Relaxed structures from a DFT study of these cases:
- a 2-atom Ti cluster on monolayer WSe2
- a single Ti adatom on monolayer WSe2
- a 3-atom Ti cluster on monolayer WSe2
- a 4-atom Ti cluster on monolayer WSe2
- a 5-atom Ti cluster on monolayer WSe2
- a 6-atom Ti cluster on monolayer WSe2

They can include metastable forms and reference structures, such as a clean host or a free molecule. Learned potentials proposed many of the starting structures, and made any amorphous part.

A slab (Se32TiW16, net moment 4 μB), relaxed in r2SCAN+rVV10:
49
Lattice="13.1976 0 0 6.5988 11.4295 0 0 0 21.8" pbc="T T F"
Se 1.65 0.962 2
Se 4.947 0.954 1.993
Se 8.24 0.951 1.982
Se 11.55 0.956 1.984
Se 3.296 3.807 1.995
Se 6.591 3.806 1.985
Se 9.89 3.805 1.976
Se 13.195 3.83 2.029
Se 4.945 6.664 1.989
Se 8.252 6.665 1.987
Se 11.568 6.655 2.031
Se 14.833 6.663 2.027
Se 6.601 9.525 1.993
Se 9.909 9.52 2.001
Se 13.194 9.523 1.993
Se 16.49 9.518 1.988
W 9.895 0.002 3.644
W 8.243 2.855 3.649
W 6.6 5.711 3.65
W 3.301 0.001 3.66
W 6.598 0.001 3.656
W 13.196 0.004 3.658
W 1.662 2.864 3.675
W 4.948 2.857 3.66
W 11.518 2.856 3.652
W 3.31 5.706 3.665
W 9.884 5.689 3.652
W 13.212 5.718 3.717
W 8.252 8.568 3.658
W 11.563 8.582 3.674
W 14.842 8.589 3.667
W 18.144 8.571 3.656
Se 1.652 0.944 5.327
Se 11.536 0.945 5.318
Se 4.953 0.953 5.324
Se 8.248 0.954 5.316
Se 3.309 3.809 5.345
Se 6.601 3.808 5.319
Se 9.88 3.799 5.333
Se 4.967 6.668 5.323
Se 8.24 6.661 5.32
Se 6.598 9.524 5.319
Se 9.893 9.53 5.327
Se 13.2 9.54 5.345
Se 16.508 9.543 5.322
Se 13.178 3.757 5.364
Se 11.499 6.675 5.365
Se 14.941 6.721 5.393
Ti 13.251 5.725 7.01

A slab (Se32TiW16, net moment 4 μB), relaxed in PBEsol:
49
Lattice="13.0828 0 0 6.5414 11.33 0 0 0 21.6103" pbc="T T F"
Se 4.908 0.946 1.95
Se 8.17 0.944 1.946
Se 11.446 0.947 1.945
Se 3.267 3.779 1.947
Se 6.537 3.772 1.946
Se 9.802 3.772 1.936
Se 4.899 6.606 1.949
Se 8.184 6.607 1.946
Se 13.08 9.446 1.943
Se 16.351 9.44 1.946
Se 1.634 0.955 1.951
Se 13.077 3.809 1.999
Se 11.48 6.588 2.007
Se 14.695 6.597 1.993
Se 6.544 9.441 1.951
Se 9.822 9.434 1.951
W 3.272 0 3.617
W 9.808 0.002 3.617
W 13.082 0.005 3.622
W 1.653 2.839 3.635
W 4.901 2.836 3.623
W 8.175 2.831 3.623
W 11.41 2.833 3.621
W 9.797 5.628 3.624
W 3.277 5.654 3.635
W 6.543 5.662 3.615
W 8.184 8.493 3.624
W 11.47 8.518 3.632
W 14.709 8.518 3.627
W 17.986 8.495 3.621
W 13.084 11.328 3.626
W 13.105 5.665 3.71
Se 1.643 0.932 5.295
Se 4.905 0.947 5.293
Se 8.174 0.945 5.295
Se 11.438 0.935 5.293
Se 3.276 3.776 5.321
Se 6.538 3.775 5.293
Se 9.8 3.767 5.319
Se 4.925 6.61 5.296
Se 8.166 6.603 5.294
Se 6.542 9.442 5.291
Se 13.089 9.45 5.321
Se 9.809 9.453 5.296
Se 16.361 9.455 5.295
Se 13.066 3.677 5.361
Se 11.371 6.643 5.353
Se 14.824 6.681 5.383
Ti 13.136 5.671 6.811

A slab (Se32TiW16, net moment 4 μB), relaxed in rev-vdW-DF2:
49
Lattice="13.2181 0 0 6.609 11.4472 0 0 0 21.8338" pbc="T T F"
Se 1.653 0.966 1.987
Se 4.956 0.954 1.98
Se 8.254 0.952 1.973
Se 11.565 0.956 1.974
Se 3.299 3.817 1.981
Se 6.603 3.812 1.973
Se 9.903 3.811 1.963
Se 13.215 3.841 2.024
Se 4.95 6.674 1.979
Se 8.266 6.676 1.976
Se 11.591 6.662 2.028
Se 14.854 6.668 2.02
Se 6.612 9.539 1.983
Se 9.925 9.533 1.987
Se 13.214 9.54 1.978
Se 16.518 9.537 1.976
W 3.306 0 3.662
W 6.609 -0.001 3.662
W 9.91 0.002 3.653
W 13.216 0.006 3.661
W 1.669 2.87 3.679
W 4.953 2.864 3.661
W 8.258 2.86 3.655
W 11.529 2.862 3.655
W 3.314 5.713 3.675
W 6.61 5.72 3.654
W 9.899 5.691 3.658
W 13.235 5.727 3.733
W 8.267 8.58 3.663
W 11.586 8.599 3.677
W 14.864 8.604 3.668
W 18.171 8.583 3.66
Se 1.657 0.943 5.347
Se 11.555 0.947 5.339
Se 4.958 0.957 5.341
Se 8.259 0.956 5.339
Se 6.608 3.813 5.338
Se 4.978 6.679 5.345
Se 8.252 6.671 5.34
Se 6.608 9.539 5.338
Se 9.91 9.547 5.346
Se 16.532 9.555 5.343
Se 13.197 3.743 5.394
Se 3.315 3.814 5.368
Se 9.898 3.805 5.359
Se 11.504 6.694 5.395
Se 14.972 6.742 5.425
Se 13.224 9.551 5.367
Ti 13.278 5.739 6.942

A slab (Se32Ti2W16), relaxed in r2SCAN+rVV10:
50
Lattice="13.1976 0 0 6.5988 11.4295 0 0 0 21.8" pbc="T T F"
Se 1.652 0.966 1.968
Se 4.959 0.962 1.981
Se 8.247 0.955 1.988
Se 11.541 0.953 1.97
Se 3.297 3.818 1.987
Se 6.603 3.834 2.015
Se 9.902 3.807 1.998
Se 13.202 3.819 1.983
Se 4.983 6.643 2.049
Se 8.239 6.664 2.04
Se 11.522 6.651 2.036
Se 14.851 6.654 2.007
Se 6.583 9.534 1.958
Se 9.919 9.536 1.962
Se 13.194 9.505 2.001
Se 16.499 9.503 1.997
W 3.297 0.008 3.634
W 13.199 0.006 3.629
W 4.928 2.864 3.649
W 11.571 2.851 3.643
W 8.246 8.642 3.621
W 13.197 11.423 3.649
W 16.5 11.422 3.643
W 8.256 2.86 3.659
W 14.846 2.858 3.652
W 3.293 5.686 3.672
W 6.627 5.697 3.726
W 9.868 5.673 3.686
W 13.202 5.695 3.671
W 4.975 8.588 3.662
W 11.519 8.583 3.665
W 14.847 8.558 3.668
Se 4.942 0.948 5.304
Se 8.253 0.928 5.308
Se 11.559 0.94 5.303
Se 1.647 0.952 5.302
Se 3.294 3.792 5.337
Se 13.2 3.794 5.33
Se 14.847 6.658 5.336
Se 13.191 9.525 5.32
Se 16.502 9.529 5.318
Se 6.604 9.563 5.319
Se 9.892 9.562 5.319
Se 6.599 3.714 5.396
Se 9.915 3.723 5.355
Se 4.929 6.684 5.384
Se 11.55 6.659 5.357
Se 8.23 6.876 5.45
Ti 9.663 5.626 6.949
Ti 6.787 5.657 6.941

A slab (Se32Ti2W16, net moment 6 μB), relaxed in r2SCAN+rVV10:
50
Lattice="13.1976 0 0 6.5988 11.4295 0 0 0 21.8" pbc="T T F"
Se 4.945 0.95 1.995
Se 1.652 0.958 1.983
Se 8.247 0.953 2.001
Se 11.55 0.954 1.994
Se 3.297 3.809 1.994
Se 6.6 3.814 1.995
Se 9.899 3.809 1.993
Se 13.2 3.815 1.997
Se 4.947 6.664 1.987
Se 8.247 6.679 2.029
Se 11.557 6.663 1.979
Se 14.844 6.664 1.995
Se 6.609 9.518 2.021
Se 9.89 9.522 2.03
Se 13.199 9.525 1.993
Se 16.499 9.523 1.996
W 0.016 0.02 3.657
W 3.278 0.024 3.663
W 1.65 2.852 3.661
W 4.947 2.858 3.654
W 8.248 2.863 3.661
W 11.55 2.86 3.656
W 3.3 5.715 3.659
W 6.572 5.717 3.664
W 9.932 5.715 3.656
W 13.189 5.719 3.665
W 4.94 8.55 3.662
W 11.563 8.541 3.657
W 8.245 8.575 3.701
W 14.846 8.569 3.656
W 13.191 11.425 3.661
W 16.5 11.428 3.66
Se 1.645 0.96 5.346
Se 4.949 0.963 5.323
Se 8.248 0.953 5.319
Se 11.549 0.963 5.321
Se 3.3 3.81 5.321
Se 6.591 3.803 5.325
Se 9.907 3.807 5.323
Se 13.199 3.809 5.324
Se 4.94 6.663 5.342
Se 11.548 6.666 5.348
Se 14.85 6.667 5.323
Se 13.205 9.518 5.322
Se 16.488 9.522 5.322
Se 8.26 6.614 5.354
Se 9.949 9.543 5.362
Se 6.541 9.559 5.354
Ti 8.21 8.586 7.029
Ti 7.404 8.843 9.344

A slab (Se32Ti2W16), relaxed in r2SCAN+rVV10:
50
Lattice="13.1976 0 0 6.5988 11.4295 0 0 0 21.8" pbc="T T F"
Se 1.648 0.956 1.988
Se 4.944 0.957 1.972
Se 8.25 0.966 1.965
Se 11.557 0.962 1.978
Se 3.302 3.809 1.995
Se 6.601 3.818 1.983
Se 9.897 3.817 1.986
Se 13.195 3.829 2.012
Se 4.924 6.649 2.034
Se 11.581 6.644 2.047
Se 8.255 6.654 2.005
Se 14.839 6.66 2.045
Se 6.596 9.505 1.998
Se 9.903 9.504 1.997
Se 13.179 9.533 1.957
Se 16.515 9.535 1.96
W 6.601 0.005 3.629
W 9.897 0.007 3.632
W 4.969 2.856 3.646
W 14.843 8.646 3.622
W 6.596 11.422 3.648
W 9.903 11.423 3.643
W 8.248 2.858 3.651
W 11.527 2.861 3.651
W 14.85 2.869 3.658
W 3.278 5.672 3.689
W 6.608 5.697 3.67
W 9.895 5.688 3.674
W 13.22 5.688 3.726
W 8.25 8.558 3.667
W 11.577 8.586 3.665
W 18.119 8.583 3.662
Se 1.652 0.932 5.305
Se 4.96 0.943 5.303
Se 11.539 0.943 5.306
Se 8.247 0.952 5.302
Se 6.603 3.796 5.33
Se 9.89 3.791 5.339
Se 8.25 6.659 5.338
Se 6.593 9.524 5.319
Se 9.903 9.529 5.319
Se 13.202 9.564 5.324
Se 16.492 9.562 5.319
Se 3.31 3.73 5.36
Se 13.193 3.709 5.396
Se 4.958 6.661 5.358
Se 11.53 6.681 5.386
Se 14.826 6.873 5.449
Ti 16.286 5.649 6.942
Ti 13.4 5.649 6.951

A slab (Se32Ti2W16, net moment 6 μB), relaxed in r2SCAN+rVV10:
50
Lattice="13.1976 0 0 6.5988 11.4295 0 0 0 21.8" pbc="T T F"
Se 1.65 0.957 1.983
Se 4.944 0.951 1.995
Se 8.247 0.953 1.999
Se 11.551 0.951 1.992
Se 3.299 3.811 1.994
Se 6.597 3.815 1.994
Se 9.9 3.813 1.991
Se 13.202 3.812 1.992
Se 4.946 6.666 1.986
Se 8.252 6.679 2.026
Se 11.55 6.666 1.978
Se 14.848 6.663 1.992
Se 6.607 9.52 2.021
Se 9.888 9.514 2.028
Se 13.195 9.521 1.992
Se 16.5 9.522 1.993
W 0.017 0.021 3.66
W 3.28 0.02 3.66
W 1.651 2.853 3.66
W 4.949 2.857 3.657
W 8.249 2.865 3.659
W 11.551 2.859 3.653
W 3.303 5.716 3.661
W 6.574 5.719 3.662
W 9.932 5.717 3.66
W 13.19 5.72 3.658
W 11.562 8.542 3.661
W 4.94 8.551 3.663
W 8.242 8.574 3.703
W 14.847 8.569 3.655
W 13.192 11.425 3.659
W 16.501 11.427 3.659
Se 1.65 0.961 5.345
Se 4.947 0.959 5.324
Se 8.248 0.953 5.319
Se 11.547 0.963 5.323
Se 3.299 3.81 5.323
Se 6.592 3.806 5.325
Se 9.909 3.804 5.323
Se 13.199 3.812 5.321
Se 4.943 6.664 5.345
Se 11.553 6.664 5.35
Se 14.845 6.665 5.322
Se 13.206 9.518 5.324
Se 16.487 9.521 5.325
Se 8.258 6.614 5.361
Se 9.944 9.542 5.367
Se 6.539 9.56 5.359
Ti 8.208 8.584 7.025
Ti 7.478 8.812 9.365

A slab (Se32Ti2W16), relaxed in PBEsol:
50
Lattice="13.0828 0 0 6.5414 11.33 0 0 0 21.6103" pbc="T T F"
Se 1.635 0.935 1.936
Se 4.9 0.956 1.936
Se 8.176 0.965 1.925
Se 11.456 0.961 1.937
Se 3.28 3.781 1.936
Se 13.076 3.796 1.945
Se 13.056 9.453 1.914
Se 16.38 9.457 1.913
Se 6.542 3.786 1.954
Se 9.808 3.786 1.952
Se 4.874 6.583 2.001
Se 8.178 6.589 1.975
Se 11.483 6.58 2.006
Se 14.713 6.601 2.008
Se 6.538 9.411 1.958
Se 9.818 9.409 1.961
W 6.546 0.008 3.596
W 9.808 0.011 3.596
W 4.916 2.843 3.622
W 8.176 2.833 3.628
W 11.434 2.852 3.619
W 14.722 2.853 3.59
W 9.815 5.639 3.65
W 8.177 8.478 3.64
W 11.481 8.5 3.638
W 17.956 8.503 3.632
W 14.718 8.588 3.586
W 6.537 11.318 3.608
W 9.819 11.318 3.607
W 3.243 5.605 3.661
W 6.541 5.644 3.651
W 13.108 5.619 3.681
Se 1.636 0.93 5.261
Se 4.914 0.934 5.276
Se 8.177 0.942 5.282
Se 11.441 0.94 5.272
Se 6.54 3.761 5.319
Se 9.812 3.76 5.322
Se 4.892 6.598 5.35
Se 8.178 6.598 5.322
Se 6.533 9.44 5.295
Se 9.82 9.442 5.295
Se 13.085 9.485 5.301
Se 16.354 9.489 5.297
Se 3.244 3.676 5.359
Se 13.112 3.667 5.37
Se 11.454 6.605 5.371
Se 14.71 6.884 5.417
Ti 13.394 5.6 6.839
Ti 16.04 5.596 6.838

A slab (Se32Ti2W16), relaxed in rev-vdW-DF2:
50
Lattice="13.2181 0 0 6.609 11.4472 0 0 0 21.8338" pbc="T T F"
Se 13.193 9.552 1.944
Se 16.548 9.556 1.943
Se 1.652 0.945 1.971
Se 4.95 0.962 1.965
Se 8.261 0.972 1.955
Se 11.576 0.969 1.969
Se 3.312 3.815 1.97
Se 6.61 3.825 1.981
Se 9.911 3.825 1.98
Se 13.215 3.831 1.981
Se 4.928 6.655 2.027
Se 8.263 6.661 2.002
Se 11.597 6.651 2.033
Se 14.864 6.675 2.034
Se 6.606 9.512 1.991
Se 9.918 9.51 1.992
W 6.613 0.008 3.635
W 9.911 0.011 3.635
W 14.876 2.877 3.64
W 14.87 8.678 3.622
W 9.92 11.437 3.65
W 4.97 2.867 3.656
W 8.261 2.862 3.663
W 11.551 2.878 3.657
W 3.279 5.669 3.693
W 6.609 5.704 3.685
W 9.914 5.7 3.685
W 13.239 5.683 3.717
W 8.261 8.566 3.678
W 11.598 8.588 3.675
W 18.143 8.591 3.671
W 6.606 11.437 3.651
Se 1.654 0.937 5.318
Se 4.967 0.945 5.325
Se 8.261 0.953 5.328
Se 11.558 0.951 5.322
Se 6.6 9.536 5.343
Se 9.922 9.538 5.343
Se 13.221 9.582 5.346
Se 16.522 9.585 5.343
Se 3.288 3.723 5.399
Se 13.241 3.716 5.411
Se 6.61 3.8 5.361
Se 9.91 3.8 5.366
Se 4.943 6.665 5.394
Se 8.261 6.667 5.368
Se 11.569 6.673 5.417
Se 14.862 6.924 5.446
Ti 13.545 5.646 6.945
Ti 16.182 5.633 6.942

A slab (Se32Ti2W16, net moment 6 μB), relaxed in PBEsol:
50
Lattice="13.0828 0 0 6.5414 11.33 0 0 0 21.6103" pbc="T T F"
Se 1.634 0.948 1.943
Se 9.813 3.779 1.948
Se 4.903 6.609 1.945
Se 11.449 6.608 1.937
Se 13.081 9.439 1.949
Se 4.899 0.941 1.952
Se 8.176 0.944 1.958
Se 11.453 0.941 1.952
Se 3.269 3.778 1.953
Se 6.541 3.785 1.953
Se 13.087 3.779 1.95
Se 8.179 6.628 1.991
Se 14.719 6.604 1.951
Se 6.554 9.434 1.987
Se 9.796 9.43 1.993
Se 16.359 9.438 1.953
W 0.017 0.019 3.63
W 3.251 0.02 3.63
W 1.635 2.828 3.627
W 4.905 2.832 3.621
W 8.178 2.841 3.625
W 11.451 2.835 3.619
W 3.275 5.668 3.628
W 6.515 5.673 3.631
W 9.844 5.666 3.626
W 13.075 5.669 3.625
W 4.899 8.473 3.633
W 11.463 8.47 3.627
W 14.717 8.493 3.621
W 13.076 11.325 3.625
W 16.359 11.327 3.626
W 8.168 8.499 3.685
Se 8.175 0.945 5.292
Se 1.635 0.952 5.324
Se 4.906 0.953 5.299
Se 11.446 0.956 5.298
Se 3.271 3.776 5.296
Se 6.534 3.771 5.298
Se 9.822 3.769 5.298
Se 13.084 3.779 5.297
Se 8.189 6.542 5.339
Se 4.899 6.606 5.326
Se 11.449 6.608 5.324
Se 14.717 6.607 5.297
Se 13.094 9.437 5.299
Se 16.342 9.438 5.299
Se 9.871 9.464 5.339
Se 6.47 9.485 5.354
Ti 8.153 8.501 6.956
Ti 7.439 8.746 9.274

A slab (Se32Ti2W16, net moment 6 μB), relaxed in rev-vdW-DF2:
50
Lattice="13.2181 0 0 6.609 11.4472 0 0 0 21.8338" pbc="T T F"
Se 1.654 0.96 1.97
Se 4.951 0.95 1.984
Se 8.26 0.954 1.991
Se 11.569 0.953 1.981
Se 3.303 3.816 1.982
Se 6.609 3.823 1.984
Se 9.915 3.816 1.979
Se 13.222 3.82 1.982
Se 4.953 6.675 1.972
Se 8.261 6.694 2.018
Se 11.573 6.674 1.965
Se 14.869 6.673 1.983
Se 6.622 9.531 2.011
Se 9.899 9.531 2.021
Se 13.218 9.538 1.981
Se 16.526 9.537 1.983
W 0.018 0.02 3.662
W 3.283 0.022 3.668
W 1.653 2.857 3.665
W 4.956 2.862 3.66
W 8.262 2.871 3.665
W 11.569 2.864 3.659
W 3.308 5.725 3.665
W 6.582 5.731 3.669
W 9.947 5.726 3.66
W 13.211 5.728 3.667
W 4.95 8.561 3.666
W 8.255 8.587 3.717
W 11.581 8.555 3.662
W 14.87 8.582 3.661
W 13.211 11.442 3.666
W 16.529 11.444 3.665
Se 4.955 0.963 5.346
Se 8.261 0.954 5.34
Se 11.568 0.963 5.344
Se 3.305 3.816 5.344
Se 6.6 3.811 5.346
Se 9.924 3.813 5.344
Se 13.22 3.816 5.346
Se 14.871 6.676 5.346
Se 13.226 9.532 5.346
Se 16.515 9.534 5.346
Se 1.648 0.962 5.369
Se 8.273 6.616 5.383
Se 4.948 6.675 5.37
Se 11.567 6.676 5.37
Se 6.545 9.579 5.388
Se 9.968 9.559 5.387
Ti 8.228 8.592 7.041
Ti 7.516 8.819 9.389

A slab (Se32Ti3W16), relaxed in r2SCAN+rVV10:
51
Lattice="13.1976 0 0 6.5988 11.4295 0 0 0 21.8" pbc="T T F"
Se 1.649 0.952 1.944
Se 4.96 0.936 1.961
Se 11.537 0.936 1.961
Se 8.248 0.997 2.046
Se 3.29 3.827 1.961
Se 6.593 3.807 2.002
Se 9.903 3.807 2.002
Se 13.206 3.827 1.961
Se 4.988 6.645 2.046
Se 11.509 6.645 2.045
Se 8.249 6.673 2.003
Se 14.848 6.672 2.01
Se 6.58 9.524 1.961
Se 9.917 9.523 1.961
Se 13.202 9.523 2.01
Se 16.493 9.522 2.01
W 0.006 0.004 3.624
W 3.293 0.004 3.624
W 1.65 2.85 3.624
W 4.899 2.828 3.624
W 11.598 2.828 3.625
W 8.248 8.63 3.624
W 6.572 0.009 3.666
W 9.925 0.008 3.665
W 8.248 2.95 3.676
W 3.293 5.688 3.666
W 6.679 5.668 3.676
W 9.818 5.669 3.676
W 13.204 5.688 3.665
W 4.97 8.591 3.665
W 11.528 8.591 3.665
W 14.847 8.572 3.68
Se 4.915 0.94 5.314
Se 11.581 0.939 5.314
Se 1.65 0.952 5.291
Se 8.249 0.988 5.339
Se 3.271 3.787 5.314
Se 13.226 3.787 5.313
Se 4.98 6.65 5.339
Se 11.518 6.65 5.339
Se 14.848 6.657 5.334
Se 13.188 9.53 5.334
Se 16.506 9.53 5.334
Se 6.604 9.56 5.314
Se 9.893 9.56 5.313
Se 6.421 3.707 5.46
Se 10.075 3.708 5.46
Se 8.249 6.871 5.46
Ti 8.248 3.241 6.92
Ti 6.931 5.522 6.92
Ti 9.568 5.524 6.92

A slab (Se32Ti3W16, net moment 4 μB), relaxed in r2SCAN+rVV10:
51
Lattice="13.1976 0 0 6.5988 11.4295 0 0 0 21.8" pbc="T T F"
Se 8.243 0.949 1.997
Se 11.553 0.947 1.993
Se 1.652 0.956 2.002
Se 4.948 0.956 2.003
Se 3.3 3.799 2.01
Se 6.589 3.808 1.974
Se 9.897 3.792 2.01
Se 13.211 3.808 1.967
Se 4.944 6.665 1.994
Se 8.244 6.671 1.995
Se 11.551 6.669 1.996
Se 14.85 6.665 1.997
Se 6.601 9.527 1.996
Se 9.899 9.529 2.002
Se 13.194 9.527 1.999
Se 16.497 9.525 2.004
W 11.6 2.86 3.645
W 0.003 0 3.664
W 3.3 0.004 3.669
W 6.595 0.001 3.667
W 9.899 0.007 3.663
W 4.966 2.859 3.671
W 8.202 2.859 3.653
W 14.83 2.86 3.669
W 3.3 5.711 3.664
W 6.591 5.697 3.654
W 9.898 5.72 3.651
W 13.202 5.691 3.653
W 4.955 8.569 3.664
W 8.246 8.583 3.665
W 11.549 8.58 3.666
W 14.842 8.57 3.665
Se 1.648 0.952 5.335
Se 4.95 0.952 5.338
Se 8.244 0.955 5.327
Se 11.555 0.958 5.323
Se 3.298 3.806 5.328
Se 4.949 6.662 5.329
Se 8.24 6.668 5.321
Se 11.552 6.66 5.325
Se 14.845 6.661 5.327
Se 6.595 9.53 5.335
Se 9.898 9.531 5.337
Se 13.2 9.528 5.337
Se 16.498 9.525 5.324
Se 6.612 3.821 5.364
Se 9.902 3.81 5.368
Se 13.184 3.819 5.363
Ti 8.651 5.118 7.457
Ti 11.052 5.113 7.488
Ti 9.813 6.294 9.083

A slab (Se32Ti3W16, net moment 4 μB), relaxed in r2SCAN+rVV10:
51
Lattice="13.1976 0 0 6.5988 11.4295 0 0 0 21.8" pbc="T T F"
Se 11.545 0.95 1.997
Se 1.646 0.955 1.996
Se 4.954 0.956 1.994
Se 8.254 0.95 1.994
Se 3.297 3.814 2.002
Se 6.597 3.812 1.996
Se 9.9 3.811 2.005
Se 13.202 3.813 2.001
Se 4.946 6.67 2.001
Se 8.244 6.661 1.992
Se 11.553 6.665 1.999
Se 14.848 6.671 2.004
Se 6.585 9.523 1.968
Se 9.9 9.507 2.008
Se 13.206 9.522 1.976
Se 16.495 9.514 2.01
W 3.3 0.004 3.65
W 8.2 8.573 3.642
W 4.951 2.869 3.664
W 8.243 2.854 3.663
W 11.554 2.855 3.666
W 14.847 2.865 3.668
W 6.596 5.715 3.663
W 9.897 5.723 3.664
W 13.201 5.716 3.669
W 16.496 5.718 3.669
W 4.964 8.574 3.667
W 11.59 8.575 3.656
W 14.831 8.574 3.671
W 6.594 11.406 3.653
W 13.207 11.413 3.653
W 16.496 11.426 3.665
Se 1.647 0.943 5.327
Se 8.249 0.949 5.329
Se 11.55 0.945 5.327
Se 4.958 0.954 5.319
Se 3.301 3.816 5.337
Se 6.602 3.816 5.334
Se 9.898 3.811 5.323
Se 13.196 3.813 5.337
Se 4.951 6.667 5.333
Se 8.241 6.674 5.323
Se 11.552 6.67 5.329
Se 14.847 6.667 5.338
Se 16.498 9.52 5.328
Se 6.612 9.531 5.359
Se 9.892 9.527 5.368
Se 13.184 9.537 5.364
Ti 8.758 10.805 7.474
Ti 11.18 10.845 7.459
Ti 3.434 0.582 9.057

A slab (Se32Ti3W16, net moment 4 μB), relaxed in r2SCAN+rVV10:
51
Lattice="13.1976 0 0 6.5988 11.4295 0 0 0 21.8" pbc="T T F"
Se 13.227 3.724 1.831
Se 11.492 6.736 1.829
Se 11.547 0.938 1.923
Se 1.683 0.959 1.949
Se 9.89 3.804 1.908
Se 8.243 6.676 1.918
Se 14.865 6.677 1.909
Se 6.614 9.535 1.922
Se 9.92 9.552 1.947
Se 8.242 0.949 1.955
Se 4.975 0.971 1.988
Se 6.593 3.802 1.952
Se 3.32 3.85 1.993
Se 4.931 6.671 1.984
Se 13.243 9.523 1.995
Se 16.483 9.501 1.991
W 13.132 5.677 3.391
W 0.015 0.007 3.596
W 3.318 0.012 3.63
W 9.899 0.028 3.61
W 8.256 2.861 3.611
W 11.563 2.87 3.555
W 14.853 2.873 3.595
W 6.632 5.699 3.602
W 9.922 5.722 3.554
W 4.987 8.594 3.605
W 8.263 8.582 3.594
W 11.562 8.57 3.593
W 6.624 0.01 3.653
W 4.967 2.881 3.654
W 16.423 5.757 3.675
W 14.839 8.479 3.683
Se 9.928 3.828 5.233
Se 13.207 3.854 5.225
Se 8.295 6.668 5.247
Se 11.6 6.655 5.223
Se 1.651 0.969 5.268
Se 4.958 0.962 5.309
Se 8.274 0.972 5.299
Se 11.569 0.988 5.25
Se 3.267 3.849 5.338
Se 6.63 3.824 5.297
Se 5.01 6.704 5.252
Se 6.639 9.547 5.268
Se 9.911 9.518 5.267
Se 13.204 9.489 5.333
Se 16.552 9.541 5.261
Ti 14.303 6.321 5.59
Ti 16.408 6.097 6.901
Ti 15.072 8.288 6.893
Se 14.305 6.349 8.243

A slab (Se32Ti3W16), relaxed in PBEsol:
51
Lattice="13.0828 0 0 6.5414 11.33 0 0 0 21.6103" pbc="T T F"
Se 1.635 0.944 1.903
Se 4.917 0.926 1.919
Se 11.436 0.926 1.919
Se 3.261 3.796 1.919
Se 13.093 3.795 1.918
Se 6.52 9.441 1.919
Se 9.834 9.441 1.919
Se 8.177 0.989 2.005
Se 6.541 3.777 1.969
Se 9.813 3.776 1.969
Se 4.945 6.587 2.005
Se 8.177 6.61 1.969
Se 11.408 6.587 2.005
Se 14.718 6.614 1.972
Se 13.087 9.439 1.972
Se 16.349 9.439 1.972
W 0.007 0.004 3.591
W 3.264 0.004 3.591
W 6.517 0.011 3.634
W 9.836 0.011 3.634
W 1.635 2.825 3.591
W 4.854 2.802 3.589
W 11.5 2.802 3.589
W 3.268 5.638 3.634
W 13.085 5.638 3.634
W 4.928 8.513 3.634
W 11.425 8.513 3.634
W 14.718 8.498 3.649
W 8.177 8.559 3.589
W 8.177 2.912 3.655
W 6.61 5.625 3.655
W 9.742 5.625 3.655
Se 1.635 0.944 5.267
Se 4.872 0.932 5.291
Se 11.482 0.932 5.291
Se 8.177 0.972 5.324
Se 3.243 3.753 5.291
Se 13.11 3.753 5.291
Se 4.93 6.596 5.324
Se 11.423 6.595 5.324
Se 14.718 6.596 5.309
Se 13.071 9.448 5.309
Se 16.365 9.448 5.309
Se 6.548 9.477 5.291
Se 9.805 9.477 5.291
Se 6.357 3.67 5.417
Se 9.998 3.669 5.417
Se 8.176 6.823 5.417
Ti 8.177 3.204 6.86
Ti 6.863 5.48 6.861
Ti 9.49 5.479 6.86

A slab (Se32Ti3W16), relaxed in rev-vdW-DF2:
51
Lattice="13.2181 0 0 6.609 11.4472 0 0 0 21.8338" pbc="T T F"
Se 4.967 0.938 1.947
Se 11.556 0.938 1.947
Se 1.652 0.954 1.932
Se 3.296 3.832 1.947
Se 13.227 3.832 1.947
Se 6.59 9.539 1.947
Se 9.932 9.539 1.947
Se 8.261 1 2.034
Se 6.608 3.815 2
Se 9.915 3.815 2
Se 4.996 6.655 2.034
Se 8.261 6.679 2
Se 11.526 6.655 2.034
Se 14.87 6.681 1.998
Se 13.221 9.537 1.998
Se 16.519 9.537 1.999
W 0.007 0.004 3.628
W 3.298 0.004 3.628
W 4.904 2.831 3.628
W 11.618 2.831 3.628
W 1.652 2.854 3.628
W 8.261 8.646 3.628
W 6.583 0.011 3.669
W 9.94 0.011 3.669
W 8.261 2.945 3.693
W 3.301 5.696 3.669
W 6.681 5.682 3.693
W 9.841 5.682 3.693
W 13.222 5.696 3.669
W 4.979 8.602 3.67
W 11.543 8.602 3.669
W 14.87 8.585 3.683
Se 4.923 0.94 5.336
Se 11.6 0.94 5.336
Se 1.652 0.954 5.312
Se 3.276 3.793 5.336
Se 13.247 3.793 5.337
Se 6.614 9.576 5.336
Se 9.908 9.576 5.336
Se 8.261 0.98 5.366
Se 4.979 6.665 5.366
Se 11.544 6.665 5.366
Se 14.87 6.665 5.353
Se 13.208 9.545 5.353
Se 16.533 9.545 5.353
Se 6.428 3.711 5.477
Se 10.095 3.711 5.477
Se 8.261 6.887 5.477
Ti 8.261 3.251 6.947
Ti 6.946 5.529 6.946
Ti 9.577 5.529 6.947
